Relaxed surfaces of Sc2MoO6 (P42/mnm)

Miller indices refer to the conventional cell with roughly a = 4.8 Å, c = 9.4 Å. A slab's termination, or an adsorbate's site, needn't be the most stable one. Unless it was free, the lattice is the bulk crystal's, which may come from another functional.

A (110) slab (12 Mo, 72 O and 24 Sc atoms), relaxed in r2SCAN with the first 36 atoms held:
108
Lattice="6.7206 0 0 0 9.3085 0 0 0 35.5655" pbc="T T F"
O 3.36 0 14.674
O 3.36 3.232 14.827
O 3.36 6.077 14.827
Mo 0 0 16.103
O 1.276 1.423 16.103
O 5.445 1.423 16.103
Sc 3.36 1.552 16.103
Sc 0 3.103 16.103
O 1.428 4.654 16.103
Mo 3.36 4.654 16.103
O 5.292 4.654 16.103
Sc 0 6.206 16.103
Sc 3.36 7.757 16.103
O 1.276 7.886 16.103
O 5.445 7.886 16.103
O 3.36 3.232 17.379
O 3.36 6.077 17.379
O 3.36 0 17.531
O 0 0 18.035
O 0 3.232 18.187
O 0 6.077 18.187
Mo 3.36 0 19.463
O 2.084 1.423 19.463
O 4.636 1.423 19.463
Sc 0 1.552 19.463
Sc 3.36 3.103 19.463
Mo 0 4.654 19.463
O 1.932 4.654 19.463
O 4.789 4.654 19.463
Sc 3.36 6.206 19.463
Sc 0 7.757 19.463
O 2.084 7.886 19.463
O 4.636 7.886 19.463
O 0 3.232 20.739
O 0 6.077 20.739
O 0 0 20.891
O 0 0 7.311
O 3.36 3.195 8.097
O 3.36 6.113 8.097
Mo 0 0 8.991
Mo 3.36 4.654 9.089
O 1.302 1.431 9.234
O 5.419 1.431 9.234
O 1.368 4.654 9.194
O 5.353 4.654 9.194
O 1.302 7.878 9.234
O 5.419 7.878 9.234
Sc 0 3.092 9.506
Sc 0 6.216 9.506
Sc 3.36 1.674 9.593
Sc 3.36 7.634 9.593
O 3.36 3.277 10.661
O 3.36 6.031 10.661
O 3.36 0 10.766
O 0 0 11.333
O 0 3.228 11.452
O 0 6.081 11.452
Sc 0 1.482 12.624
Sc 0 7.827 12.624
O 2.099 1.422 12.724
O 4.622 1.422 12.724
Sc 3.36 3.112 12.712
Sc 3.36 6.197 12.712
O 2.099 7.886 12.724
O 4.622 7.886 12.724
Mo 3.36 0 12.78
Mo 0 4.654 12.849
O 1.915 4.654 12.765
O 4.806 4.654 12.765
O 0 3.223 14.011
O 0 6.086 14.011
O 0 0 14.183
O 3.36 0 21.383
O 3.36 3.223 21.555
O 3.36 6.086 21.555
Mo 3.36 4.654 22.716
Mo 0 0 22.786
O 1.261 1.422 22.841
O 5.459 1.422 22.841
O 1.445 4.654 22.8
O 5.275 4.654 22.8
O 1.261 7.886 22.841
O 5.459 7.886 22.841
Sc 3.36 1.482 22.941
Sc 0 3.112 22.854
Sc 0 6.197 22.854
Sc 3.36 7.827 22.941
O 3.36 3.228 24.114
O 3.36 6.081 24.114
O 3.36 0 24.233
O 0 0 24.799
O 0 3.277 24.904
O 0 6.031 24.904
Sc 0 1.674 25.972
Sc 0 7.634 25.972
Sc 3.36 3.092 26.059
Sc 3.36 6.216 26.059
O 2.058 1.431 26.331
O 4.662 1.431 26.331
O 2.058 7.878 26.331
O 4.662 7.878 26.331
O 1.992 4.654 26.372
O 4.728 4.654 26.372
Mo 0 4.654 26.477
Mo 3.36 0 26.575
O 0 3.195 27.468
O 0 6.113 27.468
O 3.36 0 28.255

A (110) slab (12 Mo, 72 O and 24 Sc atoms), relaxed in r2SCAN with the first 36 atoms held:
108
Lattice="6.7206 0 0 0 9.3085 0 0 0 34.558" pbc="T T F"
O 0 0 14.171
O 0 3.232 14.323
O 0 6.077 14.323
Mo 3.36 0 15.599
O 2.084 1.423 15.599
O 4.636 1.423 15.599
Sc 0 1.552 15.599
Sc 3.36 3.103 15.599
Mo 0 4.654 15.599
O 1.932 4.654 15.599
O 4.789 4.654 15.599
Sc 3.36 6.206 15.599
Sc 0 7.757 15.599
O 2.084 7.886 15.599
O 4.636 7.886 15.599
O 0 3.232 16.875
O 0 6.077 16.875
O 0 0 17.027
O 3.36 0 17.531
O 3.36 3.232 17.683
O 3.36 6.077 17.683
Mo 0 0 18.959
O 1.276 1.423 18.959
O 5.445 1.423 18.959
Sc 3.36 1.552 18.959
Sc 0 3.103 18.959
O 1.428 4.654 18.959
Mo 3.36 4.654 18.959
O 5.292 4.654 18.959
Sc 0 6.206 18.959
Sc 3.36 7.757 18.959
O 1.276 7.886 18.959
O 5.445 7.886 18.959
O 3.36 3.232 20.235
O 3.36 6.077 20.235
O 3.36 0 20.387
O 0 3.261 7.538
O 0 6.048 7.538
O 0 0 7.577
Mo 0 4.654 8.636
O 2.138 1.366 8.744
O 4.582 1.366 8.744
Sc 0 1.511 8.698
O 2.035 4.654 8.688
O 4.686 4.654 8.688
Sc 0 7.798 8.698
O 2.138 7.943 8.744
O 4.582 7.943 8.744
Sc 3.36 3.124 8.97
Sc 3.36 6.185 8.97
Mo 3.36 0 9.139
O 0 3.249 10.1
O 0 6.059 10.1
O 0 0 10.343
O 3.36 0 10.912
O 3.36 3.186 10.958
O 3.36 6.122 10.958
Sc 0 3.091 12.11
Sc 0 6.217 12.11
Mo 0 0 12.204
O 1.291 1.429 12.24
O 5.43 1.429 12.24
O 1.463 4.654 12.205
Mo 3.36 4.654 12.24
O 5.257 4.654 12.205
O 1.291 7.88 12.24
O 5.43 7.88 12.24
Sc 3.36 1.591 12.367
Sc 3.36 7.718 12.367
O 3.36 3.259 13.523
O 3.36 6.049 13.523
O 3.36 0 13.667
O 0 0 20.891
O 0 3.259 21.035
O 0 6.049 21.035
Sc 0 1.591 22.191
Sc 0 7.718 22.191
O 2.07 1.429 22.318
O 4.651 1.429 22.318
Mo 0 4.654 22.318
O 2.07 7.88 22.318
O 4.651 7.88 22.318
Mo 3.36 0 22.354
Sc 3.36 3.091 22.448
O 1.897 4.654 22.353
O 4.824 4.654 22.353
Sc 3.36 6.217 22.448
O 0 0 23.646
O 0 3.186 23.6
O 0 6.122 23.6
O 3.36 0 24.215
O 3.36 3.249 24.458
O 3.36 6.059 24.458
Mo 0 0 25.419
Sc 0 3.124 25.588
Sc 0 6.185 25.588
O 1.222 1.366 25.814
O 5.499 1.366 25.814
O 1.222 7.943 25.814
O 5.499 7.943 25.814
Sc 3.36 1.511 25.86
O 1.325 4.654 25.87
Mo 3.36 4.654 25.922
O 5.395 4.654 25.87
Sc 3.36 7.798 25.86
O 3.36 0 26.981
O 3.36 3.261 27.02
O 3.36 6.048 27.02
